Relaxed structures: Fd-3m C(100) on Cmc21 Ca3Ti2O7(100)

9 cells of C(100) on 2 of Ca3Ti2O7(100), with [01-1] along [011]; the film is strained by +1.8% and +1.1% in the plane and −0.3% along its normal. The learned potential PET-MAD placed the film on the substrate, for up to three pairs of terminations. DFT then relaxed up to 6 Å on each side of the interface, with the rest of the substrate held and the rest of the film rigid, and the same atoms of each slab alone.

The interface (C144Ca24H18O56Ti16), relaxed in r2SCAN+rVV10:
258
Lattice="5.3996 5.4357 0 -5.3996 5.4357 0 0 0 48" pbc="T T F"
O 1.698 2.784 7.093
O -1.695 5.501 7.093
O 3.705 5.501 7.093
O 1.698 8.219 7.093
Ca -1.449 3.181 7.305
Ca -3.943 5.895 7.304
Ca 1.457 5.895 7.304
Ca -1.449 8.617 7.305
O -0.248 1.801 8.716
O 0.252 4.52 8.717
O -0.248 7.237 8.716
O 0.252 9.956 8.717
Ti 1.35 2.978 8.947
Ti -1.346 5.697 8.949
Ti 4.054 5.697 8.949
Ti 1.35 8.413 8.947
O -2.944 6.73 9.25
O 2.455 6.73 9.25
O -2.453 4.013 9.25
O 2.946 4.013 9.25
Ca -1.359 2.73 10.912
O 0.969 3.008 10.897
Ca -4.036 5.445 10.912
Ca 1.363 5.445 10.912
O -0.968 5.726 10.896
O 4.432 5.726 10.896
Ca -1.359 8.165 10.912
O 0.969 8.444 10.897
O -2.491 4.061 12.521
O 2.909 4.061 12.521
O -2.909 6.779 12.521
O 2.491 6.779 12.521
Ti 1.348 2.946 12.816
Ti -1.348 5.663 12.816
Ti 4.052 5.664 12.816
Ti 1.348 8.381 12.816
O -0.211 1.768 13.053
O 0.211 4.486 13.053
O -0.211 7.203 13.053
O 0.211 9.921 13.053
Ca -1.393 3.125 14.527
Ca -4.006 5.843 14.527
Ca 1.393 5.843 14.527
Ca -1.393 8.561 14.527
O 1.687 2.821 14.722
O -1.687 5.539 14.722
O 3.713 5.539 14.722
O 1.687 8.257 14.722
O -1.013 2.821 16.755
O -4.387 5.539 16.755
O 1.013 5.539 16.755
O -1.013 8.257 16.755
Ca 1.306 3.125 16.949
Ca -1.306 5.843 16.949
Ca 4.093 5.843 16.949
Ca 1.306 8.561 16.949
O -2.489 4.486 18.423
O 2.911 4.486 18.423
O -2.911 7.203 18.423
O 2.489 7.203 18.423
Ti -1.352 2.946 18.661
Ti -4.048 5.664 18.661
Ti 1.352 5.664 18.661
Ti -1.352 8.381 18.661
O -0.209 1.343 18.956
O 0.209 4.061 18.956
O -0.209 6.779 18.956
O 0.209 9.497 18.956
O -1.867 3.12 20.648
Ca 4.24 5.356 20.584
Ca -1.432 5.61 20.602
O 1.869 5.648 20.642
O -3.702 5.732 20.583
Ca 1.189 8.171 20.579
O -1.704 8.392 20.577
Ca 1.376 2.667 20.652
O -0.237 1.478 22.143
O -0.073 6.721 22.147
O 0.177 9.552 22.12
Ti -1.436 2.887 22.368
Ti 1.402 5.588 22.373
O 0.175 4.066 22.478
Ti -4.061 5.581 22.626
Ti -1.307 8.368 22.627
O -2.813 7.113 22.774
O 2.826 4.397 23.015
O 2.539 7.118 23.011
O -2.526 4.381 23.081
O -0.695 8.099 24.239
O -4.643 5.795 24.273
Ca 1.371 2.804 24.445
Ca -1.375 5.928 24.504
Ca 3.889 5.737 24.607
Ca 1.474 8.564 24.624
O 0.613 4.911 25.287
O -0.882 2.675 25.397
C 2.417 6.702 26.497
C -1.127 2.978 26.6
C 0.625 4.915 26.562
C -2.615 8.111 26.68
C -3.313 5.212 26.797
C -1.493 6.993 26.757
C -0.772 9.883 26.791
C -4.333 6.226 26.878
C 0.258 8.847 26.85
C -2.12 2.134 27.376
C -0.268 3.968 27.379
C 1.556 5.812 27.355
C -0.183 0.232 27.51
C 1.624 2.051 27.496
C 3.412 3.846 27.498
C -2.123 5.849 27.545
C -0.346 7.636 27.531
C -3.941 4.018 27.553
C -1.131 1.199 28.311
C 0.666 3.007 28.314
C -2.989 3.067 28.335
C 2.465 4.824 28.298
C -1.188 4.882 28.332
C 0.605 6.697 28.328
C -2.951 6.663 28.543
C -1.179 8.468 28.536
C -4.757 4.846 28.562
C -0.259 2.127 29.225
C 1.545 3.941 29.216
C -2.065 3.953 29.239
C -0.266 5.764 29.238
C 3.339 5.752 29.221
C 1.528 7.575 29.238
C -3.859 5.762 29.373
C -2.069 7.574 29.369
C -0.274 9.379 29.369
C -1.163 3.041 30.136
C 0.64 4.85 30.132
C 2.434 6.665 30.133
C 0.633 1.236 30.187
C 2.426 3.046 30.185
C -2.955 4.847 30.191
C 4.226 4.86 30.185
C -1.161 6.658 30.187
C 0.641 8.469 30.187
C -0.265 0.323 31.057
C -2.065 2.135 31.057
C 1.535 2.135 31.057
C -3.864 3.947 31.057
C -0.265 3.947 31.057
C 3.335 3.947 31.057
C -2.065 5.759 31.057
C 1.535 5.759 31.057
C -0.265 7.571 31.057
C -1.165 1.229 31.944
C -2.965 3.041 31.944
C 0.635 3.041 31.944
C -4.764 4.853 31.944
C -1.165 4.853 31.944
C 2.435 4.853 31.944
C -2.965 6.665 31.944
C 0.635 6.665 31.944
C -1.165 8.477 31.944
C -0.265 2.135 32.831
C -2.065 3.947 32.831
C 1.535 3.947 32.831
C -3.864 5.759 32.831
C -0.265 5.759 32.831
C 3.335 5.759 32.831
C -2.065 7.571 32.831
C 1.535 7.571 32.831
C -0.265 9.383 32.831
C 0.635 1.229 33.719
C -1.165 3.041 33.719
C 2.435 3.041 33.719
C -2.965 4.853 33.719
C 0.635 4.853 33.719
C 4.235 4.853 33.719
C -1.165 6.665 33.719
C 2.435 6.665 33.719
C 0.635 8.477 33.719
C -0.265 0.323 34.606
C -2.065 2.135 34.606
C 1.535 2.135 34.606
C -3.864 3.947 34.606
C -0.265 3.947 34.606
C 3.335 3.947 34.606
C -2.065 5.759 34.606
C 1.535 5.759 34.606
C -0.265 7.571 34.606
C -1.165 1.229 35.493
C -2.965 3.041 35.493
C 0.635 3.041 35.493
C -4.764 4.853 35.493
C -1.165 4.853 35.493
C 2.435 4.853 35.493
C -2.965 6.665 35.493
C 0.635 6.665 35.493
C -1.165 8.477 35.493
C -0.265 2.135 36.376
C -2.065 3.947 36.376
C 1.535 3.947 36.376
C -3.865 5.759 36.376
C -0.265 5.759 36.376
C 3.335 5.759 36.376
C -2.065 7.571 36.376
C 1.535 7.571 36.376
C -0.265 9.383 36.376
C 0.635 1.229 37.261
C -1.165 3.041 37.261
C 2.435 3.041 37.261
C -2.965 4.853 37.261
C 0.635 4.853 37.261
C 4.235 4.853 37.261
C -1.165 6.664 37.261
C 2.435 6.664 37.261
C 0.635 8.476 37.261
C -0.266 0.325 38.142
C -2.066 2.137 38.142
C 1.534 2.137 38.142
C -3.866 3.949 38.142
C -0.266 3.949 38.142
C 3.334 3.949 38.142
C -2.066 5.761 38.142
C 1.534 5.761 38.142
C -0.266 7.573 38.142
C -1.169 1.234 39.039
C -2.968 3.046 39.039
C 0.631 3.046 39.039
C -4.768 4.858 39.039
C -1.169 4.858 39.039
C 2.431 4.858 39.039
C -2.968 6.67 39.039
C 0.631 6.67 39.039
C -1.169 8.482 39.039
C -0.159 2.03 39.87
C -1.959 3.842 39.87
C 1.641 3.842 39.87
C -3.759 5.654 39.87
C -0.159 5.654 39.87
C 3.441 5.654 39.87
C -1.959 7.466 39.87
C 1.641 7.466 39.87
C -0.159 9.278 39.87
H 0.563 1.331 40.129
H -1.236 3.143 40.129
H 2.363 3.143 40.129
H -3.036 4.955 40.129
H 0.563 4.955 40.129
H 4.163 4.955 40.129
H -1.236 6.767 40.129
H 2.363 6.767 40.129
H 0.563 8.579 40.129
H -0.458 2.312 40.881
H -2.258 4.124 40.881
H 1.342 4.124 40.881
H -4.058 5.936 40.881
H -0.458 5.936 40.881
H 3.142 5.936 40.881
H -2.258 7.748 40.881
H 1.342 7.748 40.881
H -0.458 9.56 40.881

The strained slab of Fd-3m C(100) alone (C144H18), relaxed in r2SCAN+rVV10:
162
Lattice="5.3996 5.4357 0 -5.3996 5.4357 0 0 0 28" pbc="T T F"
C -1.313 3.236 6.876
C 0.488 5.05 6.872
C 2.287 6.863 6.872
C -3.355 5.304 7.071
C -4.331 6.276 7.063
C -1.556 7.116 7.069
C -2.532 8.088 7.061
C 0.244 8.927 7.069
C -0.731 9.899 7.06
C -1.993 2.113 7.624
C -0.191 3.927 7.621
C 1.608 5.74 7.619
C -0.164 0.267 7.747
C 1.637 2.079 7.749
C 3.436 3.892 7.746
C -3.921 4.062 7.735
C -2.12 5.875 7.736
C -0.322 7.686 7.737
C -1.175 4.923 8.55
C 0.624 6.734 8.55
C -1.109 1.221 8.562
C 0.691 3.036 8.562
C -2.977 3.112 8.551
C 2.49 4.848 8.559
C -4.744 4.884 8.784
C -2.943 6.696 8.787
C -1.145 8.509 8.785
C -0.222 2.144 9.472
C -2.042 3.982 9.461
C 1.579 3.958 9.472
C -0.241 5.791 9.462
C 3.377 5.766 9.473
C 1.557 7.604 9.462
C -3.838 5.784 9.611
C -2.037 7.597 9.613
C -0.238 9.409 9.611
C 0.659 1.26 10.427
C -1.132 3.063 10.368
C 2.458 3.073 10.428
C -2.93 4.874 10.426
C 0.668 4.874 10.369
C 4.259 4.883 10.428
C -1.129 6.685 10.425
C 2.468 6.687 10.368
C 0.669 8.498 10.425
C -0.234 0.347 11.294
C -2.034 2.159 11.294
C 1.566 2.159 11.294
C -3.834 3.971 11.294
C -0.234 3.971 11.294
C 3.365 3.971 11.294
C -2.034 5.783 11.294
C 1.566 5.783 11.294
C -0.234 7.595 11.294
C -1.134 1.253 12.181
C -2.934 3.065 12.181
C 0.666 3.065 12.181
C -4.734 4.877 12.181
C -1.134 4.877 12.181
C 2.465 4.877 12.181
C -2.934 6.689 12.181
C 0.666 6.689 12.181
C -1.134 8.501 12.181
C -0.234 2.159 13.068
C -2.034 3.971 13.068
C 1.566 3.971 13.068
C -3.834 5.783 13.068
C -0.234 5.783 13.068
C 3.365 5.783 13.068
C -2.034 7.595 13.068
C 1.566 7.595 13.068
C -0.234 9.407 13.068
C 0.666 1.253 13.956
C -1.134 3.065 13.956
C 2.466 3.065 13.956
C -2.934 4.877 13.956
C 0.666 4.877 13.956
C 4.265 4.877 13.956
C -1.134 6.689 13.956
C 2.466 6.689 13.956
C 0.666 8.501 13.956
C -0.234 0.347 14.843
C -2.034 2.159 14.843
C 1.566 2.159 14.843
C -3.834 3.971 14.843
C -0.234 3.971 14.843
C 3.365 3.971 14.843
C -2.034 5.783 14.843
C 1.566 5.783 14.843
C -0.234 7.595 14.843
C -1.134 1.253 15.73
C -2.934 3.065 15.73
C 0.666 3.065 15.73
C -4.734 4.877 15.73
C -1.134 4.877 15.73
C 2.465 4.877 15.73
C -2.934 6.689 15.73
C 0.666 6.689 15.73
C -1.134 8.501 15.73
C -0.235 2.159 16.613
C -2.034 3.971 16.613
C 1.565 3.971 16.613
C -3.834 5.783 16.613
C -0.235 5.783 16.613
C 3.365 5.783 16.613
C -2.034 7.595 16.613
C 1.565 7.595 16.613
C -0.235 9.407 16.613
C 0.666 1.253 17.498
C -1.134 3.065 17.498
C 2.465 3.065 17.498
C -2.934 4.877 17.498
C 0.666 4.877 17.498
C 4.265 4.877 17.498
C -1.134 6.689 17.498
C 2.466 6.689 17.498
C 0.666 8.501 17.498
C -0.236 0.349 18.379
C -2.035 2.161 18.379
C 1.564 2.161 18.379
C -3.835 3.973 18.379
C -0.236 3.973 18.379
C 3.364 3.973 18.379
C -2.035 5.785 18.379
C 1.564 5.785 18.379
C -0.236 7.597 18.379
C -1.138 1.258 19.276
C -2.938 3.07 19.276
C 0.662 3.07 19.276
C -4.738 4.882 19.276
C -1.138 4.882 19.276
C 2.462 4.882 19.276
C -2.938 6.694 19.276
C 0.662 6.694 19.276
C -1.138 8.506 19.276
C -0.129 2.055 20.108
C -1.928 3.867 20.108
C 1.671 3.867 20.108
C -3.728 5.678 20.108
C -0.129 5.679 20.108
C 3.471 5.678 20.108
C -1.928 7.49 20.108
C 1.671 7.49 20.108
C -0.129 9.302 20.108
H 0.594 1.355 20.366
H -1.206 3.167 20.366
H 2.394 3.167 20.366
H -3.006 4.979 20.366
H 0.594 4.979 20.366
H 4.194 4.979 20.366
H -1.206 6.791 20.366
H 2.394 6.791 20.366
H 0.594 8.603 20.366
H -0.427 2.337 21.118
H -2.227 4.149 21.118
H 1.373 4.149 21.118
H -4.027 5.96 21.118
H -0.427 5.96 21.118
H 3.172 5.96 21.118
H -2.227 7.772 21.118
H 1.373 7.772 21.118
H -0.427 9.584 21.118
